Relaxed point defects in AgMg2AlTe4 (I-42m)

Each is one defect in a periodic cell, named by the atoms that it adds and removes. Nearby atoms may have rearranged, and its site needn't be the most stable one. Unless it was free, the lattice is the bulk crystal's, which may come from another functional.

Mg in place of one Te atom (Ag6Al6Mg13Te23, charge +3, atomic moments summing to 0.4 μB), relaxed in r2SCAN:
48
Lattice="3.2156 -9.6469 -6.2424 3.2156 9.6469 -6.2424 9.6469 -3.2156 6.2424" pbc="T T T"
Mg 6.663 -3.363 -9.196
Te 5.085 -1.349 -8.079
Te 4.965 4.839 -7.757
Te 8.156 -5.008 -7.7
Te 11.341 -1.49 -7.697
Ag 3.32 -9.511 -6.215
Al 6.523 -6.376 -6.189
Ag 9.701 -3.24 -6.212
Ag 3.2 3.321 -6.209
Ag 3.593 -2.747 -6.051
Al 5.538 -0.864 -5.45
Mg 14.512 -4.751 -4.776
Te 7.996 -1.533 -4.8
Te 4.846 1.57 -4.774
Te 4.893 7.897 -4.786
Te 11.492 -4.853 -4.748
Te 5.107 -4.745 -4.713
Te 14.329 -1.549 -4.732
Te 11.386 1.503 -4.672
Te 7.973 4.958 -4.683
Te 8.06 -7.736 -4.56
Mg 6.983 -10.006 -3.645
Mg 3.034 -6.031 -3.576
Mg 9.571 0.023 -3.159
Mg 6.492 3.12 -3.201
Mg 6.606 -3.103 -2.981
Mg 3.239 0.134 -3.023
Mg 9.673 6.477 -3.046
Mg 9.874 -6.34 -2.938
Mg 12.689 -2.992 -2.907
Te 4.784 -1.61 -1.453
Te 7.997 1.559 -1.477
Te 11.196 4.699 -1.481
Te 8.275 -4.644 -1.435
Te 11.078 -1.494 -1.376
Te 1.722 1.81 -1.428
Te 11.378 -7.937 -1.253
Al 9.682 -9.542 -0.064
Al 3.288 -3.244 -0.087
Al 9.549 3.091 -0.137
Al 9.663 -3.092 0.144
Ag 6.311 0.007 0.265
Ag 6.892 -6.001 0.479
Te 11.213 1.83 1.522
Te 11.207 -4.624 1.613
Te 8.141 -1.589 1.67
Mg 9.749 -6.443 3.124
Mg 9.658 0.154 3.236

Mg in place of one Te atom (Ag6Al6Mg13Te23, charge -1, atomic moments summing to 0.3 μB), relaxed in r2SCAN:
48
Lattice="3.2156 -9.6469 -6.2424 3.2156 9.6469 -6.2424 9.6469 -3.2156 6.2424" pbc="T T T"
Ag 6.381 0.042 -12.277
Mg 6.433 -3.189 -9.332
Mg 6.687 0.297 -9.077
Te 11.291 -1.474 -7.888
Te 8.031 -4.803 -7.759
Te 5.01 4.867 -7.761
Te 4.973 -1.447 -7.651
Ag 8.211 1.628 -7.412
Al 6.506 -6.327 -6.263
Al 12.751 0.036 -6.293
Ag 9.661 -3.052 -6.219
Ag 3.352 3.23 -6.187
Al 6.457 6.394 -6.168
Al 6.648 0.281 -5.969
Te 8.164 -7.824 -4.892
Te 11.205 1.6 -4.869
Te 4.999 -4.768 -4.769
Te 11.411 -4.789 -4.757
Te 8.016 4.78 -4.848
Te 14.391 -1.349 -4.651
Te 4.995 8.076 -4.59
Te 7.965 -1.579 -4.526
Te 4.799 1.515 -4.49
Mg 12.844 3.099 -3.165
Mg 9.612 6.374 -3.17
Mg 3.607 -6.459 -3.063
Mg 9.689 -6.275 -3.125
Mg 12.886 -3.139 -3.064
Mg 9.75 0.006 -3.126
Mg 6.466 3.249 -3.115
Mg 6.582 -9.099 -3.027
Mg 3.123 -0.01 -2.951
Mg 6.511 -3.264 -2.932
Te 11.141 -8.103 -1.563
Te 8.219 1.737 -1.519
Te 11.263 4.781 -1.501
Te 4.733 -1.687 -1.419
Te 11.228 -1.653 -1.414
Te 1.643 1.759 -1.387
Te 8.116 -4.855 -1.343
Ag 6.573 -0.034 -0.063
Ag 12.764 -6.474 0.01
Al 9.665 -3.247 0.002
Al 9.709 3.281 0.007
Te 8.164 -1.712 1.542
Te 11.217 1.724 1.514
Te 11.188 -4.752 1.567
Mg 9.668 0.027 3.131

Mg in place of one Te atom (Ag6Al6Mg13Te23, charge -3, atomic moments summing to 0.3 μB), relaxed in r2SCAN:
48
Lattice="3.2156 -9.6469 -6.2424 3.2156 9.6469 -6.2424 9.6469 -3.2156 6.2424" pbc="T T T"
Ag 6.431 0.053 -12.091
Mg 6.467 -3.095 -9.325
Mg 6.806 0.387 -8.99
Te 11.342 -1.539 -7.913
Te 8.015 -4.841 -7.781
Te 4.909 4.917 -7.835
Te 4.899 -1.494 -7.633
Ag 8.308 1.878 -7.32
Al 6.477 -6.367 -6.269
Ag 9.665 -3.071 -6.258
Al 12.689 0.025 -6.209
Ag 3.381 3.255 -6.176
Al 6.715 0.325 -6.105
Al 6.451 6.291 -6.131
Te 8.098 -7.873 -4.861
Te 11.053 1.704 -4.927
Te 8.138 4.611 -4.923
Te 4.962 -4.788 -4.833
Te 11.411 -4.79 -4.734
Te 7.981 -1.565 -4.572
Te 14.426 -1.284 -4.608
Te 5.081 8.037 -4.589
Te 4.818 1.498 -4.51
Mg 12.735 3.132 -3.186
Mg 9.601 6.295 -3.208
Mg 9.676 -6.314 -3.147
Mg 12.975 -3.121 -3.084
Mg 9.727 0.039 -3.142
Mg 6.491 3.242 -3.145
Mg 6.506 -3.284 -3.029
Mg 3.151 -0.049 -2.978
Mg 6.524 -9.116 -2.862
Mg 3.686 -6.36 -2.869
Te 11.088 -8.133 -1.57
Te 4.736 -1.771 -1.473
Te 11.262 -1.615 -1.457
Te 8.189 1.721 -1.46
Te 8.142 -4.817 -1.397
Te 1.631 1.697 -1.404
Te 11.254 4.807 -1.43
Ag 12.738 -6.457 -0.092
Ag 6.482 -0.073 -0.07
Al 9.693 -3.214 -0.05
Al 9.708 3.272 0.04
Te 11.149 -4.757 1.547
Te 8.161 -1.72 1.52
Te 11.223 1.728 1.564
Mg 9.646 0.015 3.154

Mg in place of one Ag atom (Ag5Al6Mg13Te24, charge +1), relaxed in r2SCAN:
48
Lattice="3.2156 -9.6469 -6.2424 3.2156 9.6469 -6.2424 9.6469 -3.2156 6.2424" pbc="T T T"
Mg 6.412 -3.23 -9.33
Te 11.329 -1.551 -7.755
Te 4.891 4.896 -7.755
Te 7.949 -4.92 -7.747
Te 4.902 -1.527 -7.747
Te 7.956 1.52 -7.744
Al 6.439 -6.422 -6.208
Ag 9.626 -3.221 -6.239
Al 6.429 -0.003 -6.233
Ag 3.216 3.2 -6.242
Te 7.966 -7.964 -4.735
Te 4.895 -4.901 -4.735
Te 11.333 -4.902 -4.739
Te 7.956 -1.527 -4.734
Te 14.397 -1.542 -4.74
Te 4.905 1.528 -4.733
Te 11.337 1.508 -4.744
Te 7.944 4.905 -4.739
Te 4.897 7.964 -4.738
Mg 6.45 -9.623 -3.097
Mg 3.241 -6.421 -3.099
Mg 9.643 -6.424 -3.116
Mg 6.436 -3.214 -3.121
Mg 12.839 -3.24 -3.093
Mg 3.233 -0.026 -3.149
Mg 9.646 -0.011 -3.123
Mg 6.43 3.208 -3.117
Te 11.174 -8.121 -1.508
Te 8.114 -4.745 -1.507
Te 4.746 -1.683 -1.503
Te 11.175 -1.686 -1.507
Te 1.675 1.673 -1.504
Te 8.136 1.696 -1.513
Te 11.186 4.749 -1.51
Al 9.631 -9.643 -0.036
Ag 6.43 -6.431 -0.006
Ag 12.859 -6.428 -0.006
Al 3.227 -3.231 -0.035
Al 9.646 -3.217 -0.013
Ag 6.445 0.007 -0.008
Al 9.637 3.202 0.028
Mg 12.861 6.426 -0.001
Te 11.17 -4.741 1.501
Te 8.125 -1.691 1.5
Te 11.188 1.688 1.509
Mg 9.666 -6.454 3.083
Mg 6.419 -3.199 3.083
Mg 9.625 0.017 3.097

Al in place of one Te atom (Ag6Al7Mg12Te23, charge +1), loosely relaxed in r2SCAN:
48
Lattice="3.2156 -9.6469 -6.2424 3.2156 9.6469 -6.2424 9.6469 -3.2156 6.2424" pbc="T T T"
Mg 6.416 -3.161 -9.343
Te 7.996 -4.857 -7.811
Te 11.265 -1.528 -7.822
Te 4.92 4.803 -7.788
Te 4.952 -1.455 -7.713
Al 7.979 1.624 -7.183
Al 6.464 -6.384 -6.335
Al 6.405 6.384 -6.271
Ag 9.633 -3.214 -6.225
Ag 16.039 -3.239 -6.226
Ag 3.233 3.229 -6.168
Al 6.376 0.02 -6.011
Te 11.198 1.453 -4.864
Te 7.926 4.716 -4.866
Te 8.051 -7.862 -4.846
Te 4.976 -4.818 -4.84
Te 11.396 -4.845 -4.765
Te 14.377 -1.501 -4.732
Te 4.934 7.966 -4.728
Te 7.943 -1.613 -4.647
Te 4.731 1.469 -4.565
Mg 6.589 -9.56 -3.315
Mg 3.287 -6.3 -3.327
Mg 9.732 -6.393 -3.176
Mg 12.789 3.121 -3.187
Mg 9.598 6.337 -3.192
Mg 6.418 -3.25 -3.052
Mg 12.882 -3.195 -3.071
Mg 9.612 -0.078 -3.08
Mg 6.378 3.126 -3.103
Mg 3.081 -0.077 -2.996
Te 8.241 -4.699 -1.552
Te 11.168 -8.121 -1.534
Te 4.727 -1.724 -1.467
Te 11.215 -1.66 -1.454
Te 1.629 1.715 -1.462
Te 8.146 1.685 -1.512
Te 11.186 4.723 -1.547
Ag 6.536 -6.389 -0.221
Al 9.634 -9.673 -0.085
Ag 12.847 -6.38 -0.071
Al 9.693 -3.193 0.043
Ag 6.477 -0.032 -0.036
Al 9.666 3.225 -0.008
Te 11.143 -4.807 1.53
Te 8.099 -1.722 1.523
Te 11.184 1.722 1.521
Mg 9.645 0.002 3.093

Al in place of one Te atom (Ag6Al7Mg12Te23, charge +3), loosely relaxed in r2SCAN:
48
Lattice="3.2156 -9.6469 -6.2424 3.2156 9.6469 -6.2424 9.6469 -3.2156 6.2424" pbc="T T T"
Mg 6.399 -3.156 -9.367
Te 11.201 -1.613 -7.954
Te 4.813 4.689 -7.904
Te 7.924 -4.811 -7.777
Te 5.083 -1.294 -7.764
Al 6.309 6.272 -6.473
Al 6.412 -6.386 -6.35
Ag 9.656 -3.263 -6.251
Ag 3.337 -3.039 -6.295
Ag 3.178 3.251 -6.117
Al 6.41 0.019 -5.931
Al 8.328 1.915 -5.729
Te 14.244 -1.596 -4.963
Te 11.164 1.339 -4.85
Te 4.856 7.808 -4.938
Te 7.98 -7.767 -4.767
Te 11.388 -4.862 -4.771
Te 4.983 -4.798 -4.829
Te 7.841 4.702 -4.831
Te 7.989 -1.628 -4.673
Te 4.761 1.509 -4.583
Mg 7.05 -10.159 -4.038
Mg 2.835 -6.042 -3.837
Mg 9.777 -6.406 -3.154
Mg 12.782 3.138 -3.198
Mg 9.671 6.314 -3.15
Mg 6.391 -3.212 -3.053
Mg 12.866 -3.184 -3.115
Mg 9.602 -0.168 -2.955
Mg 3.081 -0.087 -3.027
Mg 6.292 3.149 -2.965
Te 8.265 -4.645 -1.611
Te 11.155 4.637 -1.572
Te 11.197 -8.072 -1.48
Te 8.092 1.641 -1.515
Te 1.633 1.71 -1.504
Te 4.707 -1.727 -1.445
Te 11.273 -1.68 -1.423
Al 9.571 -9.728 -0.295
Al 9.696 -3.168 0.033
Al 9.634 3.183 -0.003
Ag 6.359 0.035 0.09
Ag 6.997 -5.94 0.34
Te 11.134 -4.807 1.501
Te 8.065 -1.714 1.5
Te 11.143 1.718 1.552
Mg 9.598 0.001 3.105
Ag 9.61 -3.272 6.097

Al in place of one Te atom (Ag6Al7Mg12Te23, charge +5), loosely relaxed in r2SCAN:
48
Lattice="3.2156 -9.6469 -6.2424 3.2156 9.6469 -6.2424 9.6469 -3.2156 6.2424" pbc="T T T"
Mg 6.43 -3.227 -9.64
Te 4.757 -1.683 -8.002
Te 11.233 -1.509 -7.965
Te 4.845 4.75 -7.903
Te 7.82 -4.606 -7.704
Al 6.442 -6.343 -6.31
Ag 9.76 -3.178 -6.323
Ag 3.275 -3.228 -6.124
Al 5.852 -0.666 -6
Ag 9.631 3.177 -5.73
Te 14.369 -1.582 -4.986
Te 4.882 7.93 -5.027
Te 8.144 -7.767 -4.921
Te 5.197 1.614 -4.949
Te 11.287 -4.901 -4.811
Te 8.087 -1.289 -4.84
Te 11.313 1.314 -4.761
Te 7.762 4.869 -4.797
Te 5.114 -4.779 -4.695
Al 7.985 1.539 -4.452
Mg 6.933 -9.947 -3.916
Mg 2.875 -5.969 -3.823
Mg 12.843 -3.173 -3.313
Mg 3.247 0.07 -3.099
Mg 9.685 -6.39 -3.044
Mg 6.613 -3.232 -2.94
Mg 6.251 3.514 -2.858
Mg 9.974 -0.113 -2.752
Te 8.079 1.692 -1.683
Te 4.776 -1.694 -1.601
Te 1.751 1.815 -1.604
Te 11.151 4.766 -1.648
Te 11.224 -8.061 -1.477
Te 11.298 -1.952 -1.375
Te 8.045 -4.929 -1.272
Al 9.648 -9.732 -0.276
Al 3.122 -3.258 -0.302
Ag 6.407 -0.045 -0.055
Ag 12.75 0.038 -0.109
Al 9.677 3.332 -0.077
Al 9.627 -3.334 0.126
Te 8.11 -1.662 1.448
Te 11.085 1.678 1.366
Te 11.247 -4.762 1.595
Mg 6.425 -3.213 3.008
Mg 9.624 -6.445 3.078
Mg 9.597 0.043 3.078
Ag 9.697 -3.173 5.947

Al in place of one Te atom (Ag6Al7Mg12Te23, charge -1), loosely relaxed in r2SCAN:
48
Lattice="3.2156 -9.6469 -6.2424 3.2156 9.6469 -6.2424 9.6469 -3.2156 6.2424" pbc="T T T"
Mg 6.422 -3.094 -9.348
Te 7.941 -4.861 -7.796
Te 11.33 -1.623 -7.819
Te 4.91 -1.467 -7.698
Te 4.775 5.029 -7.679
Al 7.672 1.773 -7.642
Al 6.4 -6.39 -6.299
Al 12.858 -0.129 -6.278
Ag 9.587 -3.179 -6.218
Ag 3.211 3.225 -6.164
Ag 3.269 9.564 -6.16
Al 6.496 0.088 -6.149
Al 6.368 6.467 -6.145
Te 7.94 4.708 -4.958
Te 8.011 -7.92 -4.885
Te 4.852 -4.865 -4.825
Te 11.35 -4.853 -4.742
Te 14.418 -1.543 -4.744
Te 11.369 1.395 -4.715
Te 7.889 -1.615 -4.616
Te 4.793 1.479 -4.618
Te 5.03 8.116 -4.535
Mg 9.546 6.29 -3.263
Mg 9.625 -6.399 -3.199
Mg 6.383 3.222 -3.168
Mg 3.135 -6.314 -3.106
Mg 6.359 -3.321 -3.069
Mg 12.896 -3.187 -3.088
Mg 9.612 -0.072 -3.111
Mg 3.12 -0.036 -3.059
Mg 12.779 3.227 -3.137
Mg 6.632 -9.265 -2.855
Te 11.086 -8.153 -1.562
Te 8.095 -4.828 -1.476
Te 4.681 -1.728 -1.492
Te 11.173 -1.69 -1.463
Te 1.611 1.701 -1.503
Te 8.13 1.717 -1.547
Te 11.143 4.787 -1.516
Ag 6.869 -7.38 -0.848
Ag 12.8 -6.43 -0.125
Ag 6.46 -0.049 -0.106
Al 9.632 -3.254 -0.013
Al 9.635 3.241 -0.008
Te 11.141 -4.784 1.498
Te 8.081 -1.736 1.485
Te 11.155 1.749 1.54
Mg 9.601 0.003 3.085

Al in place of one Te atom (Ag6Al7Mg12Te23, charge -3), loosely relaxed in r2SCAN:
48
Lattice="3.2156 -9.6469 -6.2424 3.2156 9.6469 -6.2424 9.6469 -3.2156 6.2424" pbc="T T T"
Ag 6.418 -0.005 -12.42
Mg 6.428 -3.121 -9.339
Mg 9.516 0.117 -9.222
Mg 6.519 3.08 -9.213
Te 7.95 -4.896 -7.773
Te 11.336 -1.587 -7.812
Te 4.866 4.931 -7.781
Te 4.885 -1.523 -7.714
Al 8.102 1.68 -7.739
Al 6.657 0.201 -6.448
Ag 9.563 3.132 -6.358
Al 12.798 -0.061 -6.261
Al 6.424 -6.405 -6.231
Ag 9.616 -3.174 -6.214
Ag 3.305 3.219 -6.178
Al 6.389 6.394 -6.228
Te 7.98 -7.976 -4.805
Te 4.859 -4.902 -4.77
Te 11.344 -4.9 -4.728
Te 7.89 -1.594 -4.672
Te 14.391 -1.479 -4.748
Te 4.865 1.449 -4.678
Te 11.335 1.509 -4.726
Te 7.952 4.9 -4.715
Te 4.943 7.975 -4.729
Mg 9.635 -0.069 -3.195
Mg 6.382 3.185 -3.179
Mg 9.598 -6.441 -3.149
Mg 6.438 -3.318 -3.101
Mg 12.954 -3.21 -3.12
Mg 3.204 -0.006 -3.079
Mg 12.833 3.188 -3.125
Te 8.152 1.69 -1.559
Te 11.115 -8.144 -1.535
Te 4.735 -1.745 -1.506
Te 11.251 -1.64 -1.515
Te 1.654 1.7 -1.494
Te 11.169 4.745 -1.508
Te 8.162 -4.771 -1.441
Ag 12.831 -6.441 -0.071
Al 9.72 -3.199 -0.05
Ag 6.449 -0.014 -0.061
Al 9.637 3.216 -0.006
Te 11.164 -4.751 1.527
Te 8.152 -1.698 1.481
Te 11.181 1.714 1.514
Mg 6.424 -3.228 3.093
Mg 9.638 0.019 3.119

Al in place of one Te atom (Ag6Al7Mg12Te23, charge +2, atomic moments summing to 0.4 μB), loosely relaxed in r2SCAN:
48
Lattice="3.2156 -9.6469 -6.2424 3.2156 9.6469 -6.2424 9.6469 -3.2156 6.2424" pbc="T T T"
Mg 6.419 -3.214 -9.351
Te 7.965 -4.88 -7.782
Te 11.269 -1.61 -7.8
Te 4.933 -1.471 -7.763
Te 4.877 4.767 -7.781
Al 8.035 1.902 -6.864
Al 6.438 -6.416 -6.327
Al 6.405 6.35 -6.342
Ag 9.609 -3.276 -6.205
Ag 3.245 -3.19 -6.234
Al 6.323 -0.034 -6.087
Te 5.034 -4.819 -4.781
Te 14.328 -1.585 -4.841
Te 11.29 1.445 -4.793
Te 7.898 4.797 -4.777
Te 4.868 7.876 -4.844
Te 8.004 -7.819 -4.749
Te 11.368 -4.877 -4.744
Te 7.987 -1.525 -4.724
Te 4.812 1.525 -4.637
Mg 6.937 -10.054 -3.727
Mg 2.881 -5.997 -3.705
Mg 9.743 -6.396 -3.102
Mg 6.461 -3.151 -3.065
Mg 12.839 -3.194 -3.094
Mg 3.144 -0.051 -3.059
Mg 9.627 -0.023 -3.058
Mg 12.824 3.168 -3.143
Mg 9.668 6.331 -3.127
Mg 6.4 3.151 -3.042
Te 11.191 -8.122 -1.495
Te 8.21 -4.676 -1.549
Te 4.735 -1.695 -1.467
Te 11.19 -1.671 -1.476
Te 1.657 1.698 -1.501
Te 8.109 1.653 -1.469
Te 11.17 4.671 -1.516
Al 9.61 -9.69 -0.126
Al 9.682 -3.187 0.041
Al 9.636 3.191 0.02
Ag 6.684 -6.241 0.08
Ag 6.405 0.007 0.072
Ag 12.799 -0.016 0.078
Te 11.159 -4.784 1.524
Te 8.089 -1.721 1.531
Te 11.161 1.698 1.54
Mg 9.627 -0.01 3.105
Ag 9.633 -3.246 6.151

Al in place of one Te atom (Ag6Al7Mg12Te23, charge +4, atomic moments summing to 0.5 μB), relaxed in r2SCAN:
48
Lattice="3.2156 -9.6469 -6.2424 3.2156 9.6469 -6.2424 9.6469 -3.2156 6.2424" pbc="T T T"
Mg 6.424 -3.225 -9.58
Te 4.819 -1.634 -7.913
Te 11.233 -1.513 -7.898
Te 7.859 -4.709 -7.758
Te 4.857 4.783 -7.837
Al 6.433 -6.382 -6.335
Ag 9.705 -3.222 -6.314
Ag 3.249 -3.261 -6.152
Al 5.937 -0.545 -5.941
Ag 9.773 3.304 -5.798
Te 4.861 7.957 -4.959
Te 8.121 -7.808 -4.92
Te 14.376 -1.579 -4.935
Te 11.314 -4.914 -4.826
Te 8.052 -1.444 -4.761
Te 5.007 1.586 -4.839
Te 7.823 4.937 -4.771
Te 5.094 -4.813 -4.729
Te 11.379 1.354 -4.718
Al 8.105 1.603 -4.664
Mg 6.891 -9.929 -3.811
Mg 2.834 -5.918 -3.802
Mg 12.859 -3.206 -3.278
Mg 9.7 -6.399 -3.097
Mg 3.194 0.044 -3.106
Mg 12.85 3.221 -3.112
Mg 6.546 -3.235 -2.967
Mg 6.276 3.429 -2.985
Mg 9.902 -0.158 -2.876
Te 8.107 1.681 -1.736
Te 4.746 -1.685 -1.586
Te 1.701 1.784 -1.601
Te 11.142 4.777 -1.633
Te 11.209 -8.087 -1.508
Te 8.098 -4.873 -1.381
Te 11.274 -1.916 -1.419
Al 9.646 -9.716 -0.214
Al 3.143 -3.233 -0.215
Ag 6.44 -0.02 -0.109
Ag 12.751 0.001 -0.081
Al 9.653 3.284 -0.119
Al 9.633 -3.316 0.086
Te 8.11 -1.659 1.428
Te 11.104 1.695 1.368
Te 11.218 -4.782 1.563
Mg 6.433 -3.175 3.036
Mg 9.611 0.045 3.046
Ag 9.672 -3.185 5.998

Al in place of one Te atom (Ag6Al7Mg12Te23, charge -2, atomic moments summing to 0.3 μB), loosely relaxed in r2SCAN:
48
Lattice="3.2156 -9.6469 -6.2424 3.2156 9.6469 -6.2424 9.6469 -3.2156 6.2424" pbc="T T T"
Ag 6.462 -0.072 -12.409
Mg 6.424 -3.085 -9.35
Mg 6.392 3.273 -9.337
Te 7.938 -4.876 -7.797
Te 11.293 -1.583 -7.824
Te 4.872 -1.507 -7.696
Al 7.736 1.734 -7.713
Te 4.798 5.004 -7.712
Al 6.406 -6.398 -6.28
Al 12.828 -0.122 -6.275
Al 6.563 0.087 -6.257
Ag 9.601 -3.186 -6.227
Ag 3.257 3.217 -6.163
Al 6.365 6.443 -6.145
Te 7.98 -7.945 -4.854
Te 7.962 4.779 -4.89
Te 4.853 -4.867 -4.819
Te 14.404 -1.535 -4.76
Te 11.338 -4.879 -4.729
Te 11.391 1.413 -4.683
Te 7.892 -1.626 -4.627
Te 4.834 1.453 -4.643
Te 5.007 8.085 -4.589
Mg 9.59 -6.418 -3.179
Mg 6.389 3.229 -3.194
Mg 9.526 6.353 -3.226
Mg 6.373 -3.326 -3.066
Mg 12.912 -3.197 -3.098
Mg 9.613 -0.073 -3.132
Mg 3.153 -0.023 -3.068
Mg 12.789 3.234 -3.111
Mg 6.444 -9.259 -2.832
Te 11.078 -8.16 -1.559
Te 8.126 1.712 -1.553
Te 8.112 -4.807 -1.453
Te 4.688 -1.736 -1.494
Te 11.196 -1.673 -1.475
Te 1.62 1.702 -1.507
Te 11.124 4.792 -1.515
Ag 6.842 -7.317 -0.761
Ag 12.779 -6.443 -0.115
Ag 6.449 -0.037 -0.091
Al 9.654 -3.233 -0.021
Al 9.629 3.233 -0.008
Te 11.141 -4.771 1.514
Te 8.097 -1.721 1.489
Te 11.167 1.74 1.526
Mg 9.611 0.013 3.09

Al in place of one Ag atom (Ag5Al7Mg12Te24, charge +2), relaxed in r2SCAN:
48
Lattice="3.2156 -9.6469 -6.2424 3.2156 9.6469 -6.2424 9.6469 -3.2156 6.2424" pbc="T T T"
Mg 6.368 -3.222 -9.306
Mg 6.486 3.208 -9.314
Te 7.886 -4.961 -7.753
Te 11.292 -1.574 -7.762
Te 4.886 4.885 -7.755
Te 4.898 -1.522 -7.717
Te 7.955 1.529 -7.686
Ag 9.568 -3.249 -6.253
Al 6.411 -6.44 -6.155
Al 6.419 -0.006 -6.192
Ag 3.224 3.179 -6.238
Ag 9.65 3.229 -6.205
Te 14.479 -1.632 -4.808
Te 4.803 8.055 -4.797
Te 7.975 -7.984 -4.746
Te 4.874 -4.903 -4.72
Te 11.317 -4.892 -4.747
Te 7.954 -1.538 -4.718
Te 4.895 1.535 -4.699
Te 11.385 1.475 -4.744
Te 7.906 4.958 -4.723
Mg 3.23 -0.062 -3.161
Mg 6.435 -9.575 -3.075
Mg 9.633 -6.424 -3.117
Mg 12.841 -3.281 -3.086
Mg 6.439 -3.224 -3.11
Mg 9.664 -0.024 -3.135
Mg 6.426 3.22 -3.105
Te 11.182 -8.128 -1.524
Te 8.106 -4.761 -1.499
Te 4.768 -1.653 -1.498
Te 11.199 -1.687 -1.525
Te 8.216 1.759 -1.544
Te 11.272 4.833 -1.458
Te 1.586 1.584 -1.445
Al 9.632 -9.663 -0.094
Al 3.225 -3.205 -0.083
Ag 6.504 0.067 -0.053
Ag 12.854 -6.437 -0.009
Al 9.658 -3.221 -0.043
Al 12.857 6.424 -0.01
Al 9.661 3.218 0.083
Te 8.131 -1.679 1.449
Te 11.174 -4.741 1.478
Te 11.205 1.669 1.52
Mg 9.711 -6.457 3.062
Mg 6.427 -3.145 3.055
Mg 9.592 0.002 3.075

Al in place of one Ag atom (Ag5Al7Mg12Te24, charge +1, atomic moments summing to 0.4 μB), relaxed in r2SCAN:
48
Lattice="3.2156 -9.6469 -6.2424 3.2156 9.6469 -6.2424 9.6469 -3.2156 6.2424" pbc="T T T"
Al 6.445 0.012 -12.266
Mg 6.429 3.204 -9.375
Mg 6.421 -3.233 -9.336
Te 7.92 -4.955 -7.751
Te 4.906 -1.518 -7.767
Te 11.3 -1.529 -7.766
Te 7.942 1.521 -7.767
Te 4.919 4.876 -7.753
Ag 9.608 -3.226 -6.266
Al 6.404 -6.453 -6.209
Al 6.424 0.004 -6.237
Ag 3.233 3.201 -6.234
Te 7.952 -7.982 -4.754
Te 4.876 -4.91 -4.751
Te 11.331 -4.886 -4.752
Te 14.29 -1.461 -4.787
Te 4.971 7.859 -4.778
Te 7.961 -1.519 -4.746
Te 4.897 1.515 -4.709
Te 11.293 1.589 -4.715
Te 8.021 4.859 -4.702
Mg 9.636 -6.424 -3.153
Mg 6.441 -3.225 -3.151
Mg 6.418 -9.639 -3.128
Mg 12.834 -3.224 -3.105
Mg 3.221 -0.057 -3.132
Mg 9.646 -0.003 -3.123
Mg 6.438 3.201 -3.11
Te 11.147 -8.109 -1.528
Te 8.124 -4.744 -1.538
Te 4.773 -1.706 -1.513
Te 11.182 -1.674 -1.504
Te 1.599 1.597 -1.464
Te 8.177 1.731 -1.5
Te 11.281 4.833 -1.426
Al 9.539 -9.559 -0.043
Ag 6.432 -6.425 -0.043
Ag 12.856 -6.433 -0.04
Al 3.319 -3.312 -0.032
Al 9.648 -3.219 -0.028
Ag 6.459 0.022 -0.036
Al 9.676 3.229 0.055
Te 11.177 -4.746 1.479
Te 8.122 -1.691 1.479
Te 11.19 1.671 1.53
Mg 9.698 -6.428 3.114
Mg 6.449 -3.174 3.117
Mg 9.596 0.001 3.107

Al in place of one Mg atom (Ag12Al13Mg23Te48, charge +1), relaxed in r2SCAN:
96
Lattice="-9.6469 -9.6469 -6.2424 9.6469 -9.6469 -6.2424 6.4313 -6.4313 12.4847" pbc="T T T"
Ag 0.012 -19.303 -12.452
Te -1.613 -17.534 -10.914
Al -0.001 -16.087 -9.363
Te 1.452 -17.697 -7.815
Te -1.45 -14.474 -7.814
Te 4.911 -14.386 -7.758
Ag 3.211 -16.065 -6.277
Al 0.066 -12.88 -6.245
Al 6.436 -12.865 -6.234
Ag -3.204 -9.663 -6.249
Ag 3.227 -9.634 -6.234
Te 1.524 -20.78 -4.78
Te 4.88 -17.767 -4.775
Te -4.886 -14.401 -4.762
Te -1.528 -11.391 -4.778
Te 1.546 -14.414 -4.732
Te 7.95 -14.406 -4.736
Te 4.925 -11.311 -4.737
Te -4.898 -7.975 -4.725
Te 1.517 -7.968 -4.737
Mg 3.206 -19.277 -3.136
Mg -0.009 -16.077 -3.1
Mg 6.422 -16.101 -3.124
Mg -3.223 -12.872 -3.122
Mg 9.644 -12.89 -3.124
Mg 3.231 -12.85 -3.115
Mg -6.428 -9.663 -3.15
Mg -0.009 -9.671 -3.138
Mg 6.431 -9.649 -3.082
Mg -3.204 -6.435 -3.117
Mg 3.194 -6.442 -3.12
Te 4.758 -20.964 -1.518
Te 1.682 -17.613 -1.501
Te 8.109 -17.629 -1.476
Te -1.7 -14.551 -1.498
Te 4.742 -14.562 -1.507
Te -4.765 -11.168 -1.51
Te 1.682 -11.18 -1.508
Te 8.112 -11.19 -1.509
Te -1.687 -8.135 -1.518
Te 4.727 -8.127 -1.508
Te 1.676 -4.752 -1.509
Al 3.226 -22.447 -0.002
Ag 6.413 -19.3 0.031
Al 3.204 -16.077 0.002
Al 9.643 -16.08 0.004
Ag -0.009 -12.863 0.004
Ag 6.418 -12.875 0.019
Ag 12.849 -12.864 -0.004
Al -3.216 -9.651 -0.011
Al 3.198 -9.657 0.013
Al 9.58 -9.636 -0.001
Ag -0.006 -6.445 0
Ag 6.43 -6.448 -0.031
Al 3.213 -3.238 -0.011
Te 4.739 -17.604 1.52
Te 11.151 -17.63 1.51
Te 1.679 -14.553 1.512
Te 8.13 -14.55 1.521
Te -1.698 -11.171 1.507
Te 4.724 -11.185 1.522
Te 1.677 -8.126 1.518
Te 8.099 -8.101 1.512
Te 1.692 -1.71 1.515
Te 8.041 -21.066 1.572
Mg 3.209 -19.305 3.088
Mg 9.644 -19.294 3.146
Mg 0.005 -16.101 3.119
Mg 6.425 -16.065 3.126
Mg 12.858 -16.089 3.117
Mg -3.22 -12.867 3.102
Mg 3.185 -12.863 3.148
Mg 9.665 -12.848 3.122
Mg -0.013 -9.654 3.13
Mg 6.409 -9.653 3.133
Mg 3.218 -6.435 3.113
Te 1.548 -17.797 4.739
Te 7.968 -17.76 4.732
Te -1.556 -14.416 4.734
Te 4.899 -14.386 4.741
Te 7.952 -11.343 4.732
Te 4.887 -7.962 4.743
Te 1.524 -4.916 4.734
Te 11.377 -14.383 4.765
Te 1.473 -11.34 4.79
Al -0.017 -12.939 6.247
Al 6.425 -12.862 6.249
Ag 3.206 -9.658 6.25
Ag 9.624 -9.643 6.236
Al 6.417 -6.436 6.245
Te 4.888 -4.905 7.748
Te 4.899 -11.334 7.756
Te 11.319 -11.336 7.751
Te 7.946 -7.96 7.754
Mg 6.419 -9.642 9.373
Te 4.739 -8.099 11.007
